Relaxed crystal structures

Bi3Sc2Al3O12 (Ia-3d), relaxed in r2SCAN:
{"group": "Ia-3d", "cell": {"a": 12.596}, "sites": [["Bi", "24c", 0.125, 0, 0.25], ["Sc", "16a", 0, 0, 0], ["Al", "24d", 0.375, 0, 0.25], ["O", "96h", -0.0348, 0.053, 0.155]]}

LiBi3O5 (I23), relaxed in PBEsol:
{"group": "I23", "cell": {"a": 10.195}, "sites": [["Bi", "24f", 0.1776, 0.3196, 0.0008], ["Li", "8c", 0.0775, 0.0775, 0.0775], ["O", "24f", 0.1314, 0.2508, 0.4842], ["O", "8c", 0.1828, 0.1828, 0.1828], ["O", "8c", 0.8933, 0.8933, 0.8933]]}

Bi3O4F (I23), relaxed in PBEsol:
{"group": "I23", "cell": {"a": 10.198}, "sites": [["Bi", "24f", 0.1755, 0.3207, 0.0171], ["O", "24f", 0.1313, 0.2441, 0.4932], ["O", "8c", 0.1918, 0.1918, 0.1918], ["F", "8c", 0.8706, 0.8706, 0.8706]]}

Bi3O4F (I23), relaxed in r2SCAN:
{"group": "I23", "cell": {"a": 10.258}, "sites": [["Bi", "24f", 0.1762, 0.3202, 0.0182], ["O", "24f", 0.1325, 0.2409, 0.4916], ["O", "8c", 0.1915, 0.1915, 0.1915], ["F", "8c", 0.8709, 0.8709, 0.8709]]}

Bi3O4Cl (I23), relaxed in r2SCAN:
{"group": "I23", "cell": {"a": 10.675}, "sites": [["Bi", "24f", 0.1767, 0.3324, 0.0458], ["O", "24f", 0.1359, 0.2195, 0.5125], ["O", "8c", 0.2065, 0.2065, 0.2065], ["Cl", "8c", 0.8822, 0.8822, 0.8822]]}

Bi3In2Ga3O12 (Ia-3d), relaxed in r2SCAN:
{"group": "Ia-3d", "cell": {"a": 12.838}, "sites": [["Bi", "24c", 0.125, 0, 0.25], ["In", "16a", 0, 0, 0], ["Ga", "24d", 0.375, 0, 0.25], ["O", "96h", -0.0313, 0.0568, 0.1555]]}

Bi3Ga5O12 (P2), relaxed in r2SCAN:
{"group": "P2", "cell": {"a": 8.411, "b": 12.003, "c": 7.982, "beta": 90.25}, "sites": [["Bi", "2e", 0.1836, 0, 0.1745], ["Bi", "2e", 0.1762, 0.5095, 0.1754], ["Bi", "2e", 0.3274, -0.0098, 0.683], ["Bi", "2e", 0.3233, 0.4948, 0.6815], ["Bi", "1b", 0, 0.1392, 0.5], ["Ga", "1b", 0, 0.3869, 0.5], ["Ga", "1b", 0, 0.6334, 0.5], ["Ga", "1b", 0, 0.8681, 0.5], ["Ga", "1c", 0.5, 0.1298, 0], ["Ga", "1c", 0.5, 0.3729, 0], ["Ga", "1c", 0.5, 0.6284, 0], ["Ga", "1c", 0.5, 0.8656, 0], ["Ga", "2e", 0.3457, 0.2612, 0.3494], ["Ga", "2e", 0.3394, 0.753, 0.3531], ["Ga", "2e", 0.1682, 0.2525, 0.8635], ["Ga", "2e", 0.1612, 0.7463, 0.8521], ["O", "1a", 0, 0.2274, 0], ["O", "1a", 0, 0.7318, 0], ["O", "1d", 0.5, 0.2966, 0.5], ["O", "1d", 0.5, 0.7784, 0.5], ["O", "2e", 0.2445, 0.1225, 0.3655], ["O", "2e", 0.1997, 0.3799, 0.3583], ["O", "2e", 0.2152, 0.625, 0.3768], ["O", "2e", 0.2084, 0.8786, 0.3692], ["O", "2e", 0.2944, 0.1226, 0.869], ["O", "2e", 0.288, 0.3828, 0.8893], ["O", "2e", 0.2948, 0.622, 0.87], ["O", "2e", 0.2903, 0.8731, 0.8804], ["O", "2e", 0.4164, 0.2519, 0.133], ["O", "2e", 0.4117, 0.7476, 0.1355], ["O", "2e", 0.1122, 0.2792, 0.6424], ["O", "2e", 0.0906, 0.7497, 0.6336], ["O", "2e", 0.4383, -0.004, 0.1444], ["O", "2e", 0.4355, 0.5009, 0.1496], ["O", "2e", 0.0692, 0.9819, 0.6646], ["O", "2e", 0.0642, 0.5098, 0.6491]]}

Bi3Ga5O12 (Pm), relaxed in r2SCAN:
{"group": "Pm", "cell": {"a": 8.478, "b": 11.899, "c": 7.861, "beta": 89.49}, "sites": [["Bi", "2c", 0.175, 0.2598, 0.17], ["Bi", "2c", 0.8313, 0.2566, 0.8367], ["Bi", "2c", 0.3256, 0.2585, 0.6779], ["Bi", "2c", 0.6787, 0.2422, 0.3286], ["Bi", "1a", 0.359, 0, 0.3959], ["Ga", "2c", 0.007, 0.1238, 0.5022], ["Ga", "2c", -0.001, 0.3801, 0.5034], ["Ga", "2c", 0.5021, 0.1218, -0.0051], ["Ga", "2c", 0.5057, 0.3792, 0.0074], ["Ga", "1a", 0.6958, 0, 0.6539], ["Ga", "1a", 0.1679, 0, 0.8538], ["Ga", "1a", 0.8415, 0, 0.1525], ["Ga", "1b", 0.339, 0.5, 0.36], ["Ga", "1b", 0.6649, 0.5, 0.6513], ["Ga", "1b", 0.1628, 0.5, 0.8571], ["Ga", "1b", 0.834, 0.5, 0.1542], ["O", "1a", -0.0007, 0, -0.0059], ["O", "1a", 0.6113, 0, 0.4436], ["O", "1b", -0.0001, 0.5, 0.0068], ["O", "1b", 0.4904, 0.5, 0.52], ["O", "2c", 0.2025, 0.1449, 0.3692], ["O", "2c", 0.8167, 0.1295, 0.6479], ["O", "2c", 0.2962, 0.1291, 0.8685], ["O", "2c", 0.7137, 0.1277, 0.1203], ["O", "2c", 0.2059, 0.376, 0.3731], ["O", "2c", 0.7927, 0.3725, 0.6313], ["O", "2c", 0.2961, 0.3754, 0.8789], ["O", "2c", 0.7076, 0.3714, 0.1375], ["O", "1a", 0.4123, 0, 0.1308], ["O", "1a", 0.583, 0, 0.8539], ["O", "1a", 0.1076, 0, 0.6278], ["O", "1a", 0.9308, 0, 0.3651], ["O", "1b", 0.415, 0.5, 0.1409], ["O", "1b", 0.5978, 0.5, 0.8751], ["O", "1b", 0.0901, 0.5, 0.6385], ["O", "1b", 0.909, 0.5, 0.3719], ["O", "2c", 0.4331, 0.2492, 0.1495], ["O", "2c", 0.5723, 0.2519, 0.8531], ["O", "2c", 0.0719, 0.2558, 0.6545], ["O", "2c", 0.9313, 0.2514, 0.3547]]}

Bi3Ga5O12 (P1), relaxed in r2SCAN:
{"group": "P1", "cell": {"a": 8.391, "b": 11.87, "c": 7.914, "alpha": 89.87, "beta": 89.5, "gamma": 89.03}, "sites": [["Bi", "1a", 0.175, 0.26, 0.17], ["Bi", "1a", 0.154, 0.7457, 0.1533], ["Bi", "1a", 0.8333, 0.2701, 0.8359], ["Bi", "1a", 0.8184, 0.7628, 0.8153], ["Bi", "1a", 0.3304, 0.2583, 0.6702], ["Bi", "1a", 0.3157, 0.7501, 0.6694], ["Bi", "1a", 0.6703, 0.2519, 0.3253], ["Bi", "1a", 0.6607, 0.7487, 0.3191], ["Bi", "1a", 0.3606, -0.0081, 0.3845], ["Ga", "1a", 0.0054, 0.1296, 0.5007], ["Ga", "1a", -0.0135, 0.8845, 0.4827], ["Ga", "1a", 0.9967, 0.3855, 0.4959], ["Ga", "1a", 0.9913, 0.6266, 0.4932], ["Ga", "1a", 0.5016, 0.1277, 0.9916], ["Ga", "1a", 0.4901, 0.8838, 0.9906], ["Ga", "1a", 0.4998, 0.3854, -0.0039], ["Ga", "1a", 0.4947, 0.6266, -0.0069], ["Ga", "1a", 0.6805, 0.0246, 0.6497], ["Ga", "1a", 0.1564, 0.0051, 0.8433], ["Ga", "1a", 0.8323, 0.003, 0.1441], ["Ga", "1a", 0.3326, 0.5091, 0.3476], ["Ga", "1a", 0.6586, 0.5098, 0.6402], ["Ga", "1a", 0.1587, 0.5029, 0.8456], ["Ga", "1a", 0.8305, 0.5033, 0.143], ["O", "1a", 0.9867, -0.0144, 0.9832], ["O", "1a", 0.5547, 0.0964, 0.4917], ["O", "1a", -0.0013, 0.4974, -0.0014], ["O", "1a", 0.4945, 0.5298, 0.4944], ["O", "1a", 0.2097, 0.1366, 0.3687], ["O", "1a", 0.1649, 0.8738, 0.3291], ["O", "1a", 0.8324, 0.1327, 0.6655], ["O", "1a", 0.7812, 0.8838, 0.6154], ["O", "1a", 0.2883, 0.1323, 0.8613], ["O", "1a", 0.2865, 0.8762, 0.8636], ["O", "1a", 0.7076, 0.134, 0.1197], ["O", "1a", 0.693, 0.8794, 0.1318], ["O", "1a", 0.2078, 0.3803, 0.3656], ["O", "1a", 0.1954, 0.6336, 0.3627], ["O", "1a", 0.788, 0.3803, 0.6252], ["O", "1a", 0.7879, 0.6365, 0.626], ["O", "1a", 0.2921, 0.3773, 0.8722], ["O", "1a", 0.2847, 0.6313, 0.8639], ["O", "1a", 0.7058, 0.3775, 0.1158], ["O", "1a", 0.7017, 0.633, 0.1183], ["O", "1a", 0.4042, 0.009, 0.1238], ["O", "1a", 0.5824, 0.0041, 0.8556], ["O", "1a", 0.1066, -0.0002, 0.6143], ["O", "1a", 0.8986, 0.014, 0.3657], ["O", "1a", 0.4066, 0.507, 0.1289], ["O", "1a", 0.5831, 0.5062, 0.8581], ["O", "1a", 0.0865, 0.5068, 0.6274], ["O", "1a", 0.9007, 0.5052, 0.3628], ["O", "1a", 0.432, 0.2551, 0.1435], ["O", "1a", 0.4178, 0.7553, 0.1382], ["O", "1a", 0.5711, 0.2552, 0.8472], ["O", "1a", 0.559, 0.7553, 0.8431], ["O", "1a", 0.073, 0.2625, 0.6457], ["O", "1a", 0.0569, 0.7576, 0.6382], ["O", "1a", 0.9334, 0.2552, 0.3521], ["O", "1a", 0.9141, 0.7509, 0.3432]]}
